Relaxed structures from a DFT study of CHF3 adsorbed on TiN(111), with a full layer of O in the places of the next N, and H on one O in three

They can include metastable forms and reference structures, such as a clean host or a free molecule. Learned potentials proposed many of the starting structures, and made any amorphous part.

A slab (CF3H5N36O24Ti48), relaxed in r2SCAN+rVV10 with the first 48 atoms held:
117
Lattice="10.3475 0 0 -5.1737 8.9612 0 0 0 27" pbc="T T F"
O 1.725 0 5
O 6.898 0 5
O -0.862 1.494 5
O 4.311 1.494 5
O 1.725 2.987 5
O 6.898 2.987 5
O -0.862 4.481 5
O 4.311 4.481 5
O -3.449 5.974 5
O 1.725 5.974 5
O -0.862 7.468 5
O 4.311 7.468 5
Ti 3.449 0 5.95
Ti 8.623 0 5.95
Ti 0.862 1.494 5.95
Ti 6.036 1.494 5.95
Ti -1.725 2.987 5.95
Ti 3.449 2.987 5.95
Ti 0.862 4.481 5.95
Ti 6.036 4.481 5.95
Ti -1.725 5.974 5.95
Ti 3.449 5.974 5.95
Ti -4.311 7.468 5.95
Ti 0.862 7.468 5.95
N 0 0 7.17
N 5.174 0 7.17
N 2.587 1.494 7.17
N 7.761 1.494 7.17
N 0 2.987 7.17
N 5.174 2.987 7.17
N -2.587 4.481 7.17
N 2.587 4.481 7.17
N 0 5.974 7.17
N 5.174 5.974 7.17
N -2.587 7.468 7.17
N 2.587 7.468 7.17
Ti 1.725 0 8.389
Ti 6.898 0 8.389
Ti -0.862 1.494 8.389
Ti 4.311 1.494 8.389
Ti 1.725 2.987 8.389
Ti 6.898 2.987 8.389
Ti -0.862 4.481 8.389
Ti 4.311 4.481 8.389
Ti -3.449 5.974 8.389
Ti 1.725 5.974 8.389
Ti -0.862 7.468 8.389
Ti 4.311 7.468 8.389
N 0.861 1.498 9.616
N 6.034 1.497 9.617
N -1.721 2.988 9.616
N 3.454 2.987 9.616
N 0.86 4.477 9.613
N 6.034 4.476 9.613
N -1.726 5.978 9.616
N 3.447 5.978 9.615
N -4.307 7.468 9.615
N 0.866 7.469 9.616
N -1.726 8.958 9.614
N 3.447 8.958 9.613
Ti 0 0 10.837
Ti 2.586 1.492 10.84
Ti 7.761 1.492 10.839
Ti 2.586 4.479 10.837
Ti 7.76 4.48 10.838
Ti -0.002 5.974 10.838
Ti 5.172 5.973 10.836
Ti 0 8.96 10.842
Ti 0.001 2.989 10.856
Ti 5.175 2.989 10.857
Ti -2.586 7.47 10.856
Ti 2.588 7.47 10.856
N -0.858 1.502 12.068
N 4.315 1.501 12.072
N 1.712 2.988 12.069
N 6.885 2.987 12.071
N -0.856 4.47 12.069
N 4.318 4.469 12.069
N -3.443 5.98 12.065
N 1.729 5.984 12.068
N -0.875 7.469 12.073
N 4.298 7.468 12.066
N 1.73 8.95 12.071
N -3.441 8.952 12.068
Ti 0.902 1.427 13.245
Ti 3.49 5.906 13.25
Ti 5.961 7.466 13.237
Ti 3.489 0.07 13.266
Ti 8.658 0.069 13.252
Ti 6.078 1.425 13.254
Ti 3.369 2.987 13.252
Ti 8.542 2.988 13.251
Ti 0.904 4.552 13.255
Ti 6.076 4.554 13.26
Ti -1.683 5.907 13.252
Ti 0.784 7.468 13.257
O 2.582 1.49 14.274
O 7.763 1.49 14.273
O 2.585 4.479 14.269
O 7.758 4.479 14.27
O -0.001 5.969 14.27
O 5.171 5.976 14.267
O -0.002 8.959 14.272
O 5.172 8.959 14.276
O -0.001 2.988 14.385
O 5.172 2.986 14.386
O -2.594 7.461 14.385
O 2.589 7.461 14.384
H -0.001 3.015 15.347
H 5.169 2.989 15.348
H -2.642 7.417 15.347
H 2.624 7.416 15.347
H 5.129 8.687 16.361
F 4.042 7.129 17.011
F 6.22 7.135 17.014
C 5.129 7.918 17.134
F 5.126 8.43 18.368

A slab (CF3H5N36O24Ti48), relaxed in r2SCAN+rVV10 with the first 48 atoms held:
117
Lattice="10.3475 0 0 -5.1737 8.9612 0 0 0 27" pbc="T T F"
O 1.725 0 5
O 6.898 0 5
O -0.862 1.494 5
O 4.311 1.494 5
O 1.725 2.987 5
O 6.898 2.987 5
O -0.862 4.481 5
O 4.311 4.481 5
O -3.449 5.974 5
O 1.725 5.974 5
O -0.862 7.468 5
O 4.311 7.468 5
Ti 3.449 0 5.95
Ti 8.623 0 5.95
Ti 0.862 1.494 5.95
Ti 6.036 1.494 5.95
Ti -1.725 2.987 5.95
Ti 3.449 2.987 5.95
Ti 0.862 4.481 5.95
Ti 6.036 4.481 5.95
Ti -1.725 5.974 5.95
Ti 3.449 5.974 5.95
Ti -4.311 7.468 5.95
Ti 0.862 7.468 5.95
N 0 0 7.17
N 5.174 0 7.17
N 2.587 1.494 7.17
N 7.761 1.494 7.17
N 0 2.987 7.17
N 5.174 2.987 7.17
N -2.587 4.481 7.17
N 2.587 4.481 7.17
N 0 5.974 7.17
N 5.174 5.974 7.17
N -2.587 7.468 7.17
N 2.587 7.468 7.17
Ti 1.725 0 8.389
Ti 6.898 0 8.389
Ti -0.862 1.494 8.389
Ti 4.311 1.494 8.389
Ti 1.725 2.987 8.389
Ti 6.898 2.987 8.389
Ti -0.862 4.481 8.389
Ti 4.311 4.481 8.389
Ti -3.449 5.974 8.389
Ti 1.725 5.974 8.389
Ti -0.862 7.468 8.389
Ti 4.311 7.468 8.389
N 0.86 1.498 9.616
N 6.034 1.498 9.615
N -1.72 2.988 9.615
N 3.453 2.988 9.616
N 0.861 4.477 9.614
N 6.034 4.477 9.613
N -1.726 5.979 9.616
N 3.447 5.978 9.617
N -4.308 7.468 9.616
N 0.867 7.468 9.616
N -1.727 8.958 9.614
N 3.447 8.957 9.613
Ti 2.585 1.493 10.838
Ti 7.759 1.492 10.836
Ti -2.587 4.481 10.837
Ti 2.587 4.479 10.842
Ti -0.001 5.973 10.84
Ti 5.174 5.973 10.84
Ti -0.001 8.96 10.837
Ti 5.173 8.96 10.838
Ti 0.001 2.99 10.856
Ti 5.175 2.99 10.856
Ti -2.586 7.47 10.856
Ti 2.588 7.469 10.857
N -0.856 1.5 12.065
N 4.316 1.503 12.068
N 1.712 2.988 12.073
N 6.885 2.987 12.066
N -0.854 4.471 12.068
N 4.316 4.469 12.071
N -3.445 5.983 12.068
N 1.729 5.981 12.072
N -0.875 7.469 12.069
N 4.298 7.468 12.071
N 1.732 8.95 12.069
N -3.443 8.95 12.069
Ti 6.077 1.425 13.249
Ti 8.549 2.985 13.236
Ti -1.684 5.908 13.246
Ti 3.491 0.071 13.256
Ti 8.663 0.074 13.26
Ti 0.904 1.427 13.252
Ti 3.371 2.987 13.257
Ti 6.07 4.549 13.252
Ti 0.902 4.551 13.266
Ti 3.491 5.905 13.254
Ti 0.782 7.468 13.252
Ti 5.955 7.469 13.251
O 2.586 1.488 14.27
O 7.758 1.497 14.266
O 2.585 4.478 14.272
O 7.759 4.479 14.275
O -0.004 5.971 14.274
O 5.176 5.971 14.273
O -0.002 8.96 14.269
O 5.171 8.96 14.27
O -0.007 2.979 14.385
O 5.176 2.98 14.385
O -2.588 7.468 14.384
O 2.585 7.467 14.386
H -0.05 2.93 15.347
H 5.205 2.925 15.348
H -2.589 7.489 15.347
H 2.581 7.47 15.348
H 7.685 4.079 16.317
F 6.607 2.534 17.017
F 8.785 2.556 17.024
C 7.689 3.334 17.114
F 7.678 3.888 18.331

A slab (CF3H5N36O24Ti48), relaxed in rev-vdW-DF2 with the first 48 atoms held:
117
Lattice="10.362 0 0 -5.181 8.9737 0 0 0 27.0378" pbc="T T F"
O 1.727 0 5.007
O 6.908 0 5.007
O -0.863 1.496 5.007
O 4.317 1.496 5.007
O 1.727 2.991 5.007
O 6.908 2.991 5.007
O -0.863 4.487 5.007
O 4.317 4.487 5.007
O -3.454 5.982 5.007
O 1.727 5.982 5.007
O -0.863 7.479 5.007
O 4.317 7.479 5.007
Ti 3.454 0 5.958
Ti 8.635 0 5.958
Ti 0.863 1.496 5.958
Ti 6.045 1.496 5.958
Ti -1.727 2.991 5.958
Ti 3.454 2.991 5.958
Ti 0.863 4.487 5.958
Ti 6.045 4.487 5.958
Ti -1.727 5.982 5.958
Ti 3.454 5.982 5.958
Ti -4.317 7.479 5.958
Ti 0.863 7.479 5.958
N 0 0 7.18
N 5.181 0 7.18
N 2.591 1.496 7.18
N 7.772 1.496 7.18
N 0 2.991 7.18
N 5.181 2.991 7.18
N -2.591 4.487 7.18
N 2.591 4.487 7.18
N 0 5.982 7.18
N 5.181 5.982 7.18
N -2.591 7.479 7.18
N 2.591 7.479 7.18
Ti 1.727 0 8.401
Ti 6.908 0 8.401
Ti -0.863 1.496 8.401
Ti 4.317 1.496 8.401
Ti 1.727 2.991 8.401
Ti 6.908 2.991 8.401
Ti -0.863 4.487 8.401
Ti 4.317 4.487 8.401
Ti -3.454 5.982 8.401
Ti 1.727 5.982 8.401
Ti -0.863 7.479 8.401
Ti 4.317 7.479 8.401
N 0.862 1.5 9.629
N 6.043 1.5 9.63
N -1.723 2.992 9.629
N 3.459 2.992 9.63
N 0.861 4.484 9.627
N 6.042 4.483 9.627
N -1.729 5.987 9.629
N 3.452 5.987 9.628
N -4.313 7.479 9.629
N 0.867 7.479 9.629
N -1.728 8.971 9.627
N 3.452 8.971 9.627
Ti 0 0.001 10.851
Ti 5.182 0 10.857
Ti 2.59 1.495 10.854
Ti 7.772 1.495 10.854
Ti 0.001 2.994 10.871
Ti 5.182 2.993 10.872
Ti -2.591 4.487 10.853
Ti 2.591 4.486 10.852
Ti -0.001 5.983 10.852
Ti 5.18 5.982 10.851
Ti -2.589 7.481 10.871
Ti 2.591 7.481 10.871
N -0.859 1.505 12.082
N 4.322 1.503 12.086
N 1.715 2.993 12.083
N 6.895 2.992 12.085
N -0.857 4.477 12.084
N 4.324 4.476 12.084
N -3.448 5.989 12.08
N 1.732 5.992 12.082
N -0.876 7.479 12.087
N 4.304 7.478 12.08
N -3.446 8.965 12.083
N 1.732 8.963 12.085
Ti 3.494 0.069 13.282
Ti 8.67 0.069 13.267
Ti 0.903 1.43 13.263
Ti 6.086 1.427 13.271
Ti 3.374 2.992 13.269
Ti 8.555 2.993 13.268
Ti 0.905 4.558 13.272
Ti 6.084 4.561 13.277
Ti -1.687 5.916 13.269
Ti 3.495 5.915 13.267
Ti 0.786 7.478 13.274
Ti 5.971 7.476 13.253
O 2.586 1.493 14.3
O 7.774 1.493 14.299
O 2.588 4.486 14.294
O 7.769 4.485 14.295
O -0.001 5.978 14.296
O 5.179 5.986 14.293
O -0.001 8.972 14.298
O 5.18 8.973 14.3
O -0.001 2.992 14.41
O 5.179 2.991 14.411
O -2.598 7.471 14.411
O 2.593 7.472 14.411
H -0.001 3.017 15.382
H 5.176 2.994 15.384
H -2.637 7.427 15.384
H 2.619 7.43 15.385
H 5.141 8.665 16.352
F -4.125 7.175 17.173
F 4.04 7.174 17.168
C 5.138 7.975 17.208
F 5.135 8.624 18.389

A slab (CF3H5N36O24Ti48), relaxed in vdW-DF2 with the first 48 atoms held:
117
Lattice="10.6041 0 0 -5.3021 9.1834 0 0 0 27.6696" pbc="T T F"
O 1.768 0 5.124
O 7.069 0 5.124
O -0.883 1.531 5.124
O 4.418 1.531 5.124
O 1.768 3.061 5.124
O 7.069 3.061 5.124
O -0.883 4.592 5.124
O 4.418 4.592 5.124
O -3.535 6.122 5.124
O 1.768 6.122 5.124
O -0.883 7.653 5.124
O 4.418 7.653 5.124
Ti 3.534 0 6.098
Ti 8.837 0 6.098
Ti 0.883 1.531 6.098
Ti 6.186 1.531 6.098
Ti -1.768 3.061 6.098
Ti 3.534 3.061 6.098
Ti 0.883 4.592 6.098
Ti 6.186 4.592 6.098
Ti -1.768 6.122 6.098
Ti 3.534 6.122 6.098
Ti -4.418 7.653 6.098
Ti 0.883 7.653 6.098
N 0 0 7.348
N 5.302 0 7.348
N 2.651 1.531 7.348
N 7.953 1.531 7.348
N 0 3.061 7.348
N 5.302 3.061 7.348
N -2.651 4.592 7.348
N 2.651 4.592 7.348
N 0 6.122 7.348
N 5.302 6.122 7.348
N -2.651 7.653 7.348
N 2.651 7.653 7.348
Ti 1.768 0 8.597
Ti 7.069 0 8.597
Ti -0.883 1.531 8.597
Ti 4.418 1.531 8.597
Ti 1.768 3.061 8.597
Ti 7.069 3.061 8.597
Ti -0.883 4.592 8.597
Ti 4.418 4.592 8.597
Ti -3.535 6.122 8.597
Ti 1.768 6.122 8.597
Ti -0.883 7.653 8.597
Ti 4.418 7.653 8.597
N 3.532 9.18 9.85
N 0.882 1.536 9.852
N 6.184 1.535 9.853
N -1.763 3.063 9.852
N 3.54 3.062 9.853
N 0.881 4.588 9.851
N 6.183 4.587 9.85
N -1.769 6.128 9.852
N 3.532 6.127 9.851
N -4.413 7.654 9.852
N 0.888 7.654 9.853
N -1.769 9.18 9.851
Ti 0 0.001 11.095
Ti 5.303 -0.001 11.102
Ti 2.65 1.529 11.1
Ti 7.954 1.53 11.098
Ti 0.002 3.064 11.13
Ti 5.304 3.064 11.131
Ti -2.652 4.591 11.098
Ti 2.651 4.59 11.097
Ti -0.002 6.123 11.097
Ti 5.3 6.122 11.095
Ti -2.649 7.657 11.13
Ti 2.653 7.656 11.131
N -0.88 1.539 12.363
N 4.422 1.537 12.368
N 1.757 3.062 12.365
N 7.058 3.062 12.367
N -0.878 4.583 12.365
N 4.424 4.582 12.366
N -3.53 6.128 12.361
N 1.772 6.131 12.364
N -0.894 7.654 12.369
N 4.407 7.653 12.361
N -3.527 9.176 12.364
N 1.772 9.174 12.367
Ti 3.582 0.081 13.596
Ti 8.879 0.08 13.579
Ti 0.93 1.454 13.574
Ti 6.235 1.452 13.584
Ti 3.442 3.062 13.581
Ti 8.744 3.064 13.58
Ti 0.932 4.674 13.584
Ti 6.232 4.678 13.59
Ti -1.719 6.047 13.582
Ti 3.582 6.044 13.58
Ti 0.794 7.654 13.587
Ti 6.1 7.653 13.563
O 10.603 -0.001 14.613
O 2.647 1.528 14.609
O 7.957 1.528 14.608
O 2.649 4.591 14.603
O 7.951 4.591 14.604
O 0 6.118 14.605
O 5.3 6.125 14.601
O -0.001 9.182 14.608
O -0.001 3.063 14.723
O 5.301 3.062 14.724
O -2.658 7.647 14.723
O 2.655 7.648 14.723
H -0.001 3.089 15.693
H 5.298 3.065 15.695
H -2.7 7.61 15.693
H 2.686 7.614 15.694
H 5.276 8.94 16.78
F -4.223 7.379 17.457
F 4.157 7.388 17.458
C 5.273 8.188 17.565
F 5.275 8.741 18.811
